Relaxed point defects in GeGa2Te2Si (R3m)

Each is one defect in a periodic cell, named by the atoms that it adds and removes. Nearby atoms may have rearranged, and its site needn't be the most stable one. Unless it was free, the lattice is the bulk crystal's, which may come from another functional.

One interstitial Si atom (Ga16Ge8Si9Te16, charge +1, atomic moments summing to 0.5 μB), relaxed in r2SCAN+rVV10:
49
Lattice="2.0068 -10.4274 0 -10.0338 -3.4758 0 0 -4.6344 -11.6547" pbc="T T T"
Si -0.007 -11.582 -11.64
Te -8.016 -16.193 -9.873
Te -4.016 -16.198 -9.896
Te -6.017 -12.717 -9.913
Te -2.016 -12.727 -9.896
Te 0 -9.272 -9.914
Te -8.016 -9.244 -9.906
Te -4.024 -9.236 -9.911
Te -1.988 -5.756 -9.889
Ga -7.994 -13.863 -8.598
Ga -4.073 -13.92 -8.583
Ga 0.005 -13.877 -8.587
Ga -6.004 -10.408 -8.615
Ga -2.031 -10.402 -8.614
Ga -7.958 -6.969 -8.585
Ga -3.998 -6.927 -8.62
Ga 0.022 -6.867 -8.605
Si -8.025 -13.899 -6.205
Si -4.026 -13.902 -6.193
Si -6.019 -10.429 -6.223
Si -2.02 -10.431 -6.22
Si -8.027 -6.952 -6.202
Si -4.014 -6.954 -6.232
Si -0.004 -6.976 -6.21
Si -2.008 -3.47 -6.193
Ge -8.017 -11.588 -5.46
Ge -4.019 -11.59 -5.455
Ge -0.002 -11.569 -5.464
Ge -6.014 -8.12 -5.48
Ge -2.015 -8.122 -5.467
Ge -4.017 -4.645 -5.481
Ge -0.002 -4.648 -5.484
Ge -6.025 -15.072 -5.447
Ga -0.02 -11.672 -3.02
Ga -8 -11.613 -3.02
Ga -4.04 -11.6 -3.017
Ga -5.975 -8.102 -3.038
Ga -2.034 -8.147 -3.026
Ga -8.044 -4.66 -3.012
Ga -0.002 -4.665 -3.041
Ga -4.078 -4.618 -3.048
Te -2.023 -5.817 -1.752
Te -6.016 -12.779 -1.719
Te -8.026 -9.294 -1.722
Te -4.012 -9.296 -1.716
Te 0.007 -9.27 -1.718
Te -6.018 -5.814 -1.736
Te -0.012 -2.358 -1.739
Te -4.034 -2.34 -1.728

One interstitial Si atom (Ga16Ge8Si9Te16, charge +3, atomic moments summing to 0.6 μB), relaxed in r2SCAN+rVV10:
49
Lattice="2.0068 -10.4274 0 -10.0338 -3.4758 0 0 -4.6344 -11.6547" pbc="T T T"
Te -8.012 -16.208 -9.921
Te -4.005 -16.184 -9.895
Te -5.977 -12.702 -9.944
Te -1.994 -12.723 -9.926
Te -8.03 -9.252 -9.899
Te -4.031 -9.226 -9.949
Te 0.016 -9.242 -9.916
Te -1.975 -5.825 -9.353
Ga -7.961 -13.867 -8.682
Ga -2.021 -10.377 -8.679
Ga -3.998 -13.862 -8.622
Ga 0.013 -13.706 -8.566
Ga -6.002 -10.413 -8.636
Ga -8.023 -6.939 -8.613
Ga 0.221 -7.061 -8.485
Ga -4.198 -7.043 -8.515
Si -7.983 -13.894 -6.287
Si -2.035 -10.416 -6.287
Si -4.025 -13.904 -6.218
Si -6.017 -10.42 -6.221
Si -8.01 -6.96 -6.208
Si -2.003 -3.487 -6.197
Si -4.05 -6.974 -6.134
Si 0.032 -6.971 -6.098
Ge 0.01 -11.559 -5.68
Ge -6.022 -15.078 -5.486
Ge -4.008 -11.591 -5.505
Ge -2.004 -8.131 -5.478
Ge -4.026 -4.633 -5.489
Ge 0.017 -4.625 -5.464
Ge -7.981 -11.621 -5.442
Ge -6.043 -8.138 -5.396
Ga -0.001 -11.592 -3.308
Ga -4.103 -11.521 -3.056
Ga -7.883 -11.579 -3.001
Ga -6.09 -8.143 -2.959
Ga -2.144 -8.14 -3.025
Ga -4.023 -4.806 -3.044
Ga -0.042 -4.79 -3.02
Ga -7.949 -4.569 -3.042
Te 0.004 -9.327 -1.858
Te -3.99 -2.334 -1.912
Te -0.041 -2.324 -1.851
Te -8.068 -9.319 -1.656
Te -4.059 -9.296 -1.673
Te -2.03 -5.865 -1.682
Te -6.045 -5.816 -1.693
Te -5.967 -12.766 -1.648
Si -2.048 -1.186 -0.357

One interstitial Si atom (Ga16Ge8Si9Te16, charge -1, atomic moments summing to 0.6 μB), loosely relaxed in r2SCAN+rVV10:
49
Lattice="2.0068 -10.4274 0 -10.0338 -3.4758 0 0 -4.6344 -11.6547" pbc="T T T"
Te -8.046 -16.211 -9.975
Te -6.011 -12.723 -10.031
Te -8.037 -9.196 -10.024
Te -1.979 -12.729 -9.908
Te 0.016 -9.236 -9.938
Te -2.002 -5.796 -9.947
Te -4.051 -16.128 -9.719
Te -3.946 -9.404 -9.744
Ga -7.981 -13.884 -8.72
Ga -6.122 -10.446 -8.702
Ga 0.032 -6.906 -8.666
Ga 0.026 -13.918 -8.646
Ga -4.033 -13.751 -8.595
Ga -3.973 -6.995 -8.644
Ga -8.094 -6.944 -8.629
Ga -1.875 -10.472 -8.539
Si -6.086 -10.412 -6.35
Si -7.992 -13.89 -6.34
Si -3.995 -7.001 -6.295
Si 0.017 -6.939 -6.273
Si -1.983 -3.466 -6.265
Si -4.003 -13.866 -6.237
Si -1.947 -10.447 -6.182
Si -8.043 -6.939 -6.248
Ge -4.066 -11.517 -5.608
Ge -6.023 -8.121 -5.562
Ge -3.991 -4.687 -5.617
Ge -6.008 -15.042 -5.511
Ge -8.03 -11.6 -5.53
Ge 0.111 -11.579 -5.481
Ge -1.975 -8.111 -5.504
Ge 0.005 -4.636 -5.481
Ga -4.005 -11.57 -3.203
Ga -4.004 -4.582 -3.207
Ga -8.017 -11.627 -3.094
Ga 0.065 -11.592 -3.061
Ga -6.018 -8.126 -3.123
Ga -1.984 -8.084 -3.066
Ga -8.008 -4.63 -3.062
Ga -0.006 -4.634 -3.046
Si -1.981 -12.694 -2.684
Te -5.957 -5.812 -1.875
Te -5.99 -12.716 -1.837
Te -8.009 -9.291 -1.832
Te -3.993 -9.287 -1.849
Te 0.014 -9.277 -1.793
Te -2.042 -5.757 -1.814
Te 0.045 -2.327 -1.754
Te -4.686 -2.723 -0.393

One interstitial Si atom (Ga16Ge8Si9Te16, charge -3, atomic moments summing to 0.4 μB), relaxed in r2SCAN+rVV10:
49
Lattice="2.0068 -10.4274 0 -10.0338 -3.4758 0 0 -4.6344 -11.6547" pbc="T T T"
Si -0.003 -11.584 -11.643
Te -8.031 -16.215 -9.955
Te -1.964 -12.728 -9.954
Te -0.011 -9.288 -9.976
Te -2 -5.885 -10.017
Te -6.053 -12.71 -9.941
Te -4.048 -9.277 -9.908
Te -4.067 -16.182 -9.83
Te -8.057 -9.2 -9.795
Ga 0.048 -14.019 -8.702
Ga -4.009 -6.932 -8.667
Ga -8.033 -13.903 -8.634
Ga -4.038 -13.832 -8.597
Ga -6.041 -10.415 -8.601
Ga -2 -10.416 -8.633
Ga -0.014 -6.972 -8.536
Ga -8.073 -6.895 -8.468
Si -4.009 -6.96 -6.288
Si -1.994 -3.515 -6.329
Si -8.03 -13.921 -6.238
Si -4.07 -13.896 -6.227
Si -6.028 -10.438 -6.212
Si -1.989 -10.427 -6.238
Si -8.004 -6.966 -6.102
Si -0.018 -6.89 -6.148
Ge -4.04 -4.63 -5.601
Ge 0.011 -11.663 -5.545
Ge -8.046 -11.601 -5.45
Ge -4.002 -11.584 -5.464
Ge -5.969 -8.125 -5.452
Ge -6.03 -15.067 -5.395
Ge -2.009 -8.109 -5.443
Ge -0.024 -4.603 -5.371
Ga -3.948 -4.706 -3.172
Ga 0.024 -11.515 -3.091
Ga -8.056 -11.589 -2.995
Ga -3.992 -11.609 -3.021
Ga -6.016 -8.195 -3.02
Ga -1.982 -8.107 -2.982
Ga -8.032 -4.661 -2.96
Ga -0.061 -4.534 -2.934
Te -5.963 -5.83 -1.804
Te -3.975 -2.39 -1.846
Te -6.005 -12.735 -1.734
Te -3.971 -9.309 -1.695
Te -8.094 -9.283 -1.649
Te 0.021 -9.222 -1.59
Te -2.016 -5.799 -1.642
Te -0.001 -2.242 -1.621

One interstitial Te atom (Ga16Ge8Si8Te17, charge +2), loosely relaxed in r2SCAN+rVV10:
49
Lattice="2.0068 -10.4274 0 -10.0338 -3.4758 0 0 -4.6344 -11.6547" pbc="T T T"
Te -4.071 -9.227 -9.955
Te -7.997 -16.187 -9.931
Te -3.992 -16.175 -9.94
Te -5.988 -12.7 -9.947
Te -1.988 -12.688 -9.941
Te -8.038 -9.235 -9.922
Te 0.047 -9.249 -9.908
Te -1.994 -5.811 -9.069
Ga -3.987 -13.855 -8.656
Ga -2.028 -10.344 -8.678
Ga -7.955 -13.87 -8.65
Ga 0.022 -13.624 -8.565
Ga -6.026 -10.421 -8.625
Ga -8.003 -6.921 -8.632
Ga -4.291 -7.084 -8.477
Ga 0.283 -7.083 -8.454
Si -7.995 -13.875 -6.261
Si -4.009 -13.885 -6.263
Si -2.022 -10.382 -6.288
Si -6.039 -10.404 -6.22
Si -8.003 -6.954 -6.224
Si -1.998 -3.449 -6.19
Si -4.084 -6.998 -6.133
Si 0.068 -6.992 -6.1
Ge 0.003 -11.527 -5.604
Ge -6.006 -15.062 -5.534
Ge -4.014 -11.566 -5.548
Ge -2.01 -8.098 -5.468
Ge -4.023 -4.649 -5.548
Ge 0.026 -4.638 -5.511
Ge -7.959 -11.62 -5.375
Ge -6.064 -8.141 -5.36
Ga -0.021 -11.45 -3.217
Ga -4.206 -11.446 -3.115
Ga -4.024 -4.789 -3.128
Ga 0.014 -4.771 -3.075
Ga -7.846 -4.514 -3.099
Ga -8.004 -11.608 -2.955
Ga -2.03 -8.098 -3.031
Ga -6.104 -8.146 -2.938
Te -4.098 -2.339 -2.108
Te 0.058 -2.309 -2.063
Te -0.025 -9.265 -1.756
Te -5.985 -12.749 -1.67
Te -4.02 -9.253 -1.714
Te -6.016 -5.803 -1.723
Te -2.021 -5.776 -1.74
Te -8.069 -9.313 -1.65
Te -2.074 -2.063 -0.023

One interstitial Te atom (Ga16Ge8Si8Te17, charge +4), loosely relaxed in r2SCAN+rVV10:
49
Lattice="2.0068 -10.4274 0 -10.0338 -3.4758 0 0 -4.6344 -11.6547" pbc="T T T"
Te -0.006 -11.578 -11.634
Te -4.006 -16.182 -9.958
Te -4.004 -9.211 -9.964
Te -6.033 -12.72 -9.931
Te -8.001 -9.262 -9.936
Te -2.003 -5.708 -9.887
Te -2.068 -12.714 -9.765
Te -0.01 -9.209 -9.761
Te -8.014 -16.191 -9.747
Ga -4.177 -13.983 -8.563
Ga -5.957 -10.406 -8.645
Ga -2.094 -10.352 -8.558
Ga -7.829 -7.038 -8.599
Ga -4.01 -6.918 -8.647
Ga 0.014 -6.732 -8.581
Ga -0.036 -13.873 -8.52
Ga -7.975 -13.825 -8.536
Si -8.003 -13.903 -6.162
Si -4.014 -13.887 -6.163
Si -5.999 -10.435 -6.245
Si -2.049 -10.432 -6.181
Si -4.026 -6.95 -6.24
Si 0.004 -7 -6.195
Si -8.024 -6.937 -6.207
Si -2.02 -3.468 -6.132
Ge 0.004 -4.645 -5.561
Ge -7.988 -11.587 -5.5
Ge -0.008 -11.544 -5.481
Ge -6.021 -8.137 -5.503
Ge -2.034 -8.12 -5.512
Ge -4.015 -4.661 -5.464
Ge -6.01 -15.074 -5.431
Ge -4.03 -11.59 -5.419
Ga -7.933 -11.666 -3.079
Ga -2.057 -8.195 -3.092
Ga -5.865 -8.036 -3.053
Ga 0.02 -4.66 -3.128
Ga -0.028 -11.797 -3.045
Ga -4.073 -11.609 -2.976
Ga -8.033 -4.671 -2.979
Ga -4.207 -4.547 -3.021
Te -7.986 -9.301 -1.886
Te 0.019 -9.326 -1.874
Te -2.02 -5.826 -1.896
Te -6.032 -12.806 -1.668
Te -3.995 -9.294 -1.693
Te -6.029 -5.832 -1.668
Te -0.008 -2.407 -1.75
Te -4.043 -2.325 -1.679

One interstitial Te atom (Ga16Ge8Si8Te17, charge -2), loosely relaxed in r2SCAN+rVV10:
49
Lattice="2.0068 -10.4274 0 -10.0338 -3.4758 0 0 -4.6344 -11.6547" pbc="T T T"
Te -2.623 -12.336 -10.504
Te -7.79 -16.092 -10.2
Te -1.942 -6 -10.118
Te -3.904 -16.084 -9.892
Te -0.018 -9.384 -9.892
Te -8.01 -9.253 -9.853
Te -6.198 -12.701 -9.741
Te -4.112 -9.076 -9.734
Ga -3.958 -13.739 -8.696
Ga -2.08 -10.493 -8.696
Ga -0.01 -7.035 -8.672
Ga -7.967 -6.842 -8.711
Ga -8.135 -14.062 -8.571
Ga -3.922 -6.714 -8.553
Ga -6.029 -10.385 -8.537
Ga -0.667 -4.167 -8.404
Te -0.952 -13.355 -7.985
Si -4.025 -13.876 -6.265
Si -2.035 -10.433 -6.254
Si -0.044 -6.957 -6.258
Si -8.051 -6.901 -6.299
Si -8.101 -13.965 -6.161
Si -6.065 -10.405 -6.157
Si -4.014 -6.87 -6.153
Si -2.125 -3.429 -5.678
Ge -6.028 -15.05 -5.46
Ge -8.083 -11.611 -5.467
Ge -4.034 -11.578 -5.471
Ge -6.053 -8.056 -5.475
Ge -2.032 -8.115 -5.45
Ge 0.016 -4.632 -5.529
Ge -0.072 -11.491 -5.203
Ge -4.15 -4.634 -5.21
Ga -4.068 -11.599 -3.053
Ga 0 -4.625 -3.069
Ga -8.135 -11.59 -3.015
Ga -6.119 -8.072 -3.023
Ga -2.055 -8.086 -2.999
Ga -8.067 -4.671 -3.019
Ga -0.091 -11.473 -2.802
Ga -4.208 -4.631 -2.816
Te -6.079 -12.758 -1.785
Te -4.103 -9.277 -1.795
Te -2.073 -5.736 -1.762
Te -8.07 -9.282 -1.703
Te -0.036 -2.31 -1.71
Te -0.07 -9.153 -1.568
Te -6.165 -5.847 -1.562
Te -4.13 -2.271 -1.621

One interstitial Te atom (Ga16Ge8Si8Te17, charge -4), loosely relaxed in r2SCAN+rVV10:
49
Lattice="2.0068 -10.4274 0 -10.0338 -3.4758 0 0 -4.6344 -11.6547" pbc="T T T"
Te -4.025 -16.333 -10.031
Te -1.949 -12.764 -10.004
Te 0.101 -9.284 -10.005
Te -5.948 -12.805 -9.885
Te -8.037 -9.311 -9.932
Te -3.925 -9.25 -9.932
Te -8.027 -16.173 -9.774
Te -1.972 -5.791 -9.838
Ga -5.977 -10.437 -8.65
Ga -0.043 -13.87 -8.592
Ga -7.989 -13.827 -8.56
Ga 0.042 -7.052 -8.625
Ga -7.979 -6.997 -8.634
Ga -4.043 -6.954 -8.644
Ga -3.879 -14.024 -8.522
Ga -1.941 -10.463 -8.472
Ge -3.978 -11.535 -6.861
Si -8.027 -13.936 -6.179
Si -6.073 -10.456 -6.242
Si -8.073 -7.015 -6.235
Si -0.012 -7.035 -6.221
Si -4.074 -6.914 -6.243
Si -2.062 -3.487 -6.203
Si -4.132 -13.81 -6.012
Si -2.046 -10.454 -5.921
Ge -6.043 -8.147 -5.47
Ge -2.062 -8.079 -5.455
Ge -0.045 -4.717 -5.53
Ge -6.077 -15.157 -5.384
Ge -8.031 -11.636 -5.374
Ge 0.031 -11.616 -5.379
Ge -4.088 -4.599 -5.413
Te -4.862 -12.584 -3.73
Ga -2.809 -10.98 -3.509
Ga -0.026 -4.795 -3.088
Ga -6.001 -8.144 -3.025
Ga -2.119 -8.149 -3.003
Ga -7.798 -11.801 -2.924
Ga 0.097 -11.687 -2.902
Ga -4.02 -4.553 -2.944
Ga -8.011 -4.53 -2.834
Te -7.997 -9.368 -1.815
Te -0.074 -9.261 -1.796
Te -4.08 -9.288 -1.668
Te -5.983 -5.829 -1.699
Te -2.006 -5.837 -1.727
Te 0.063 -2.578 -1.74
Te -3.905 -2.321 -1.532
Te -6.778 -13.226 -0.948

One interstitial Te atom (Ga16Ge8Si8Te17, charge +1, atomic moments summing to 0.6 μB), relaxed in r2SCAN+rVV10:
49
Lattice="2.0068 -10.4274 0 -10.0338 -3.4758 0 0 -4.6344 -11.6547" pbc="T T T"
Te -2.1 -6.566 -11.431
Te -3.989 -16.19 -9.976
Te -6.013 -12.702 -9.963
Te -1.974 -12.682 -9.974
Te -8.056 -9.237 -9.972
Te -4.059 -9.242 -9.951
Te -7.991 -16.186 -9.931
Te 0.024 -9.228 -9.939
Te -1.992 -5.776 -8.846
Ga -7.991 -13.857 -8.655
Ga -3.982 -13.857 -8.706
Ga -6.045 -10.412 -8.655
Ga -2.015 -10.353 -8.672
Ga -7.993 -6.937 -8.647
Ga 0.02 -13.565 -8.524
Ga -4.317 -7.099 -8.469
Ga 0.318 -7.092 -8.449
Si -7.996 -13.884 -6.264
Si -4.004 -13.878 -6.321
Si -6.062 -10.412 -6.261
Si -2.021 -10.399 -6.284
Si -8 -6.952 -6.244
Si -2.002 -3.417 -6.162
Si -4.099 -6.998 -6.13
Si 0.084 -6.998 -6.1
Ge -5.981 -15.051 -5.559
Ge -4.039 -11.563 -5.577
Ge -4.029 -4.639 -5.554
Ge 0.007 -11.511 -5.527
Ge -2.01 -8.103 -5.495
Ge 0.025 -4.637 -5.515
Ge -7.954 -11.631 -5.369
Ge -6.073 -8.156 -5.371
Ga -4.162 -11.517 -3.149
Ga -0.004 -11.488 -3.137
Ga -2.02 -8.099 -3.06
Ga -4.037 -4.751 -3.137
Ga 0.016 -4.723 -3.086
Ga -7.887 -4.579 -3.136
Ga -7.991 -11.625 -2.955
Ga -6.087 -8.168 -2.949
Te -4.099 -2.343 -2.089
Te 0.081 -2.311 -2.025
Te -4.004 -9.288 -1.757
Te -0.027 -9.242 -1.757
Te -6.011 -5.818 -1.751
Te -2.021 -5.774 -1.777
Te -5.974 -12.787 -1.704
Te -8.068 -9.316 -1.672

One interstitial Te atom (Ga16Ge8Si8Te17, charge +3, atomic moments summing to 0.6 μB), loosely relaxed in r2SCAN+rVV10:
49
Lattice="2.0068 -10.4274 0 -10.0338 -3.4758 0 0 -4.6344 -11.6547" pbc="T T T"
Te -0.001 -11.582 -11.639
Te -4.005 -9.222 -9.955
Te -4.002 -16.193 -9.943
Te -6.043 -12.73 -9.936
Te -7.988 -9.247 -9.917
Te -1.984 -5.714 -9.899
Te -2.07 -12.731 -9.762
Te -0.001 -9.25 -9.752
Te -7.936 -16.231 -9.715
Ga -3.995 -6.916 -8.658
Ga -4.163 -13.968 -8.574
Ga -5.963 -10.416 -8.646
Ga -2.095 -10.375 -8.558
Ga -7.835 -7.018 -8.553
Ga 0.027 -6.756 -8.595
Ga -7.958 -13.864 -8.53
Ga -0.001 -13.87 -8.534
Si -4.023 -6.948 -6.261
Si -8.003 -13.905 -6.157
Si -4.033 -13.888 -6.177
Si -6 -10.431 -6.249
Si -2.046 -10.435 -6.184
Si 0.003 -6.995 -6.205
Si -8.009 -6.946 -6.174
Si -2.018 -3.471 -6.147
Ge -7.991 -11.586 -5.5
Ge -0.007 -11.55 -5.472
Ge -6.008 -8.133 -5.496
Ge -2.032 -8.119 -5.517
Ge -4.036 -4.649 -5.505
Ge 0.006 -4.646 -5.535
Ge -6.013 -15.076 -5.406
Ge -4.033 -11.59 -5.42
Ga -7.934 -11.636 -3.082
Ga -2.075 -8.16 -3.099
Ga -0.008 -4.667 -3.1
Ga -4.205 -4.564 -3.078
Ga -0.04 -11.774 -3.034
Ga -4.072 -11.602 -2.979
Ga -5.875 -8.047 -3.047
Ga -8.045 -4.674 -2.961
Te -7.971 -9.282 -1.876
Te 0.01 -9.286 -1.882
Te -2.105 -5.788 -1.923
Te -6.036 -12.792 -1.673
Te -3.988 -9.289 -1.691
Te -6.027 -5.821 -1.683
Te -0.029 -2.397 -1.735
Te -4.057 -2.34 -1.702

One interstitial Te atom (Ga16Ge8Si8Te17, charge -1, atomic moments summing to 0.6 μB), loosely relaxed in r2SCAN+rVV10:
49
Lattice="2.0068 -10.4274 0 -10.0338 -3.4758 0 0 -4.6344 -11.6547" pbc="T T T"
Te -2.499 -12.397 -10.438
Te -7.8 -16.091 -10.206
Te -1.948 -5.966 -10.114
Te -3.917 -16.095 -9.888
Te -0.017 -9.365 -9.894
Te -8.001 -9.25 -9.88
Te -6.173 -12.696 -9.742
Te -4.104 -9.086 -9.731
Ga -3.983 -13.774 -8.662
Ga -2.067 -10.443 -8.665
Ga -0.003 -7.004 -8.682
Ga -7.987 -6.858 -8.705
Ga -8.131 -14.051 -8.581
Ga -3.925 -6.71 -8.554
Ga -6.036 -10.378 -8.539
Ga -0.685 -4.142 -8.42
Te -0.983 -13.322 -8.031
Si -0.047 -6.953 -6.263
Si -8.062 -6.906 -6.285
Si -8.096 -13.952 -6.171
Si -4.043 -13.87 -6.23
Si -6.075 -10.399 -6.159
Si -2.046 -10.429 -6.23
Si -4.021 -6.878 -6.155
Si -2.107 -3.439 -5.685
Ge -6.044 -15.053 -5.457
Ge -8.088 -11.602 -5.471
Ge -4.05 -11.566 -5.462
Ge -6.062 -8.057 -5.476
Ge -2.034 -8.106 -5.454
Ge 0.012 -4.64 -5.503
Ge -0.066 -11.496 -5.234
Ge -4.141 -4.63 -5.24
Ga -8.128 -11.589 -3.02
Ga -4.073 -11.601 -3.04
Ga -6.122 -8.073 -3.026
Ga -2.058 -8.094 -3.009
Ga -8.084 -4.672 -3.021
Ga 0.005 -4.635 -3.03
Ga -0.086 -11.513 -2.817
Ga -4.185 -4.626 -2.828
Te -6.083 -12.762 -1.788
Te -4.103 -9.268 -1.8
Te -2.081 -5.759 -1.75
Te -8.062 -9.292 -1.693
Te -0.038 -2.321 -1.699
Te -0.071 -9.182 -1.606
Te -6.155 -5.835 -1.598
Te -4.129 -2.278 -1.623

One interstitial Te atom (Ga16Ge8Si8Te17, charge -3, atomic moments summing to 0.5 μB), relaxed in r2SCAN+rVV10:
49
Lattice="2.0068 -10.4274 0 -10.0338 -3.4758 0 0 -4.6344 -11.6547" pbc="T T T"
Te -4.038 -16.352 -9.982
Te -8.108 -9.311 -10.007
Te 0.032 -9.313 -9.961
Te -6.005 -12.801 -9.898
Te -2.005 -12.797 -9.867
Te -3.972 -9.27 -9.909
Te -8.055 -16.223 -9.813
Te -2.003 -5.807 -9.838
Ga -6.087 -10.401 -8.704
Ga -4.001 -14.055 -8.602
Ga -8.034 -13.882 -8.582
Ga -0.029 -13.912 -8.56
Ga 0.014 -7.051 -8.624
Ga -8.022 -7.046 -8.638
Ga -4.034 -6.981 -8.608
Ga -1.998 -10.451 -8.399
Ge -3.929 -11.523 -6.755
Si -6.081 -10.441 -6.307
Si -8.006 -13.953 -6.197
Si -4.063 -13.929 -6.177
Si -8.059 -7.044 -6.237
Si -4.039 -6.953 -6.207
Si 0.007 -7.022 -6.215
Si -2.014 -3.504 -6.174
Si -2 -10.444 -5.833
Ge -6.029 -8.164 -5.464
Ge -0.011 -4.721 -5.475
Ge -6.041 -15.177 -5.436
Ge -8.014 -11.639 -5.414
Ge 0.069 -11.631 -5.358
Ge -2.014 -8.073 -5.405
Ge -4.041 -4.63 -5.418
Te -4.853 -12.497 -3.928
Ga -2.797 -10.968 -3.443
Ga -7.911 -11.731 -2.952
Ga -5.986 -8.176 -3.018
Ga -0.012 -4.725 -3.032
Ga -4.042 -4.537 -2.954
Ga 0.069 -11.671 -2.88
Ga -2.063 -8.083 -2.95
Ga -8.052 -4.608 -2.925
Te -8.006 -9.348 -1.778
Te -0.039 -9.263 -1.723
Te -6.001 -5.831 -1.742
Te -2.011 -5.771 -1.701
Te 0.057 -2.502 -1.676
Te -4.031 -9.257 -1.648
Te -3.932 -2.34 -1.504
Te -6.472 -13.05 -1.192

Ga in place of one Si atom (Ga17Ge8Si7Te16, charge -3), relaxed in r2SCAN+rVV10:
48
Lattice="2.0068 -10.4274 0 -10.0338 -3.4758 0 0 -4.6344 -11.6547" pbc="T T T"
Te -8.028 -16.186 -9.859
Te -4.006 -16.177 -9.903
Te -6.013 -12.683 -9.932
Te -8.028 -9.234 -9.854
Te -4.033 -9.23 -9.923
Te -0.006 -9.248 -9.899
Te -1.957 -12.749 -9.839
Te -2.002 -5.719 -9.815
Ga -7.991 -13.885 -8.639
Ga -4.001 -13.842 -8.628
Ga -6.001 -10.399 -8.593
Ga -2.026 -10.428 -8.639
Ga -8.027 -6.878 -8.611
Ga -3.98 -6.916 -8.624
Ga -0.028 -6.936 -8.606
Ga 0.048 -13.836 -7.98
Si -8.027 -13.87 -6.249
Si -4.083 -13.919 -6.237
Si -6.004 -10.438 -6.19
Si -2.023 -10.367 -6.248
Si -7.985 -6.982 -6.225
Si -4.045 -6.965 -6.24
Si 0.044 -6.983 -6.22
Ge -6.062 -15.081 -5.466
Ge -7.987 -11.606 -5.45
Ge -3.986 -11.607 -5.469
Ge -0.007 -11.496 -5.546
Ge -2.015 -8.079 -5.472
Ge -4.103 -4.675 -5.536
Ge 0.085 -4.689 -5.527
Ge -5.993 -8.138 -5.449
Ga -2.014 -3.478 -5.066
Ga -0.028 -11.651 -3.081
Ga -4.007 -4.627 -3.076
Ga -0.044 -4.649 -3.065
Ga -8.057 -11.6 -2.996
Ga -4.01 -11.636 -3.02
Ga -6.057 -8.147 -2.997
Ga -1.988 -8.13 -3.015
Ga -8.033 -4.693 -3.013
Te -6.031 -12.787 -1.742
Te -8.014 -9.316 -1.676
Te -4.004 -9.303 -1.749
Te 0.002 -9.271 -1.688
Te -6.046 -5.849 -1.694
Te -2.034 -5.833 -1.709
Te -4.032 -2.335 -1.692
Te -0.006 -2.334 -1.712

Ga in place of one Te atom (Ga17Ge8Si8Te15, charge +1), relaxed in r2SCAN+rVV10:
48
Lattice="2.0068 -10.4274 0 -10.0338 -3.4758 0 0 -4.6344 -11.6547" pbc="T T T"
Te -8.048 -16.191 -9.89
Te -4.032 -16.163 -9.897
Te -6.005 -12.683 -9.907
Te -1.996 -12.692 -9.877
Te -8.038 -9.227 -9.855
Te -4.029 -9.191 -9.881
Te -0.006 -9.204 -9.883
Te -1.996 -5.724 -9.789
Ga -8.009 -13.85 -8.653
Ga -4.013 -13.854 -8.61
Ga 0 -13.812 -8.553
Ga -6.01 -10.384 -8.601
Ga -2.011 -10.361 -8.616
Ga -8.028 -6.904 -8.599
Ga -4.051 -6.884 -8.589
Ga 0.021 -6.922 -8.546
Si -7.994 -13.871 -6.262
Si -4.024 -13.866 -6.213
Si -6.011 -10.388 -6.206
Si -2.042 -10.366 -6.217
Si -8.035 -6.926 -6.203
Si -4.068 -6.902 -6.207
Si -0.018 -6.947 -6.153
Si -2.017 -3.446 -6.142
Ge -8.005 -11.579 -5.452
Ge 0.005 -11.489 -5.52
Ge -6.015 -15.043 -5.449
Ge -4.017 -11.562 -5.444
Ge -6.044 -8.09 -5.422
Ge -2.072 -8.06 -5.44
Ge -4.039 -4.592 -5.426
Ge 0.002 -4.616 -5.44
Ga 0.133 -11.744 -3.083
Ga -7.842 -11.761 -3.007
Ga -3.981 -11.584 -3.006
Ga -6.077 -8.184 -2.985
Ga -2.13 -8.157 -2.975
Ga -7.985 -4.675 -3.009
Ga -4.024 -4.657 -2.985
Ga -0.025 -4.739 -3.008
Ga -0.04 -9.181 -2.4
Te -5.908 -12.821 -1.657
Te -8.093 -9.414 -1.702
Te -4.086 -9.305 -1.675
Te -6.016 -5.844 -1.691
Te -2.042 -5.814 -1.701
Te 0.055 -2.375 -1.714
Te -3.923 -2.23 -1.714

Ga in place of one Te atom (Ga17Ge8Si8Te15, charge -1), relaxed in r2SCAN+rVV10:
48
Lattice="2.0068 -10.4274 0 -10.0338 -3.4758 0 0 -4.6344 -11.6547" pbc="T T T"
Te -8.045 -16.19 -9.892
Te -4.037 -16.172 -9.913
Te -6.034 -12.719 -9.876
Te -1.995 -12.719 -9.895
Te -8.028 -9.242 -9.884
Te -4.002 -9.238 -9.901
Te 0.001 -9.245 -9.881
Te -1.989 -5.753 -9.887
Ga -8.035 -13.878 -8.568
Ga -4.011 -13.867 -8.602
Ga 0.007 -13.875 -8.583
Ga -5.998 -10.395 -8.61
Ga -1.995 -10.4 -8.584
Ga -8.029 -6.924 -8.608
Ga -4.026 -6.909 -8.639
Ga 0.013 -6.938 -8.578
Si -4.024 -6.943 -6.256
Si -8.045 -13.89 -6.176
Si -4.019 -13.892 -6.207
Si -6.011 -10.415 -6.228
Si -1.989 -10.419 -6.19
Si 0.001 -6.97 -6.191
Si -8.036 -6.946 -6.213
Si -2.01 -3.464 -6.197
Ge -4.002 -11.574 -5.452
Ge -6.018 -8.103 -5.469
Ge -4.018 -4.64 -5.467
Ge -0.003 -4.649 -5.453
Ge -6.027 -15.059 -5.449
Ge -7.988 -11.571 -5.414
Ge 0.004 -11.599 -5.375
Ge -2.038 -8.098 -5.432
Ga -4.009 -11.603 -3.006
Ga -1.987 -8.156 -2.952
Ga -6.042 -8.141 -3.03
Ga -8.041 -4.653 -3.005
Ga -4.032 -4.652 -3.028
Ga 0.003 -4.685 -3.008
Ga -8.054 -11.623 -2.945
Ga -0.002 -11.583 -2.875
Ga 0.002 -9.289 -2.346
Te -6.017 -5.832 -1.756
Te -2.034 -5.796 -1.751
Te -5.994 -12.771 -1.737
Te -8.012 -9.286 -1.73
Te -4.051 -9.287 -1.744
Te -4.033 -2.37 -1.725
Te 0.03 -2.388 -1.727
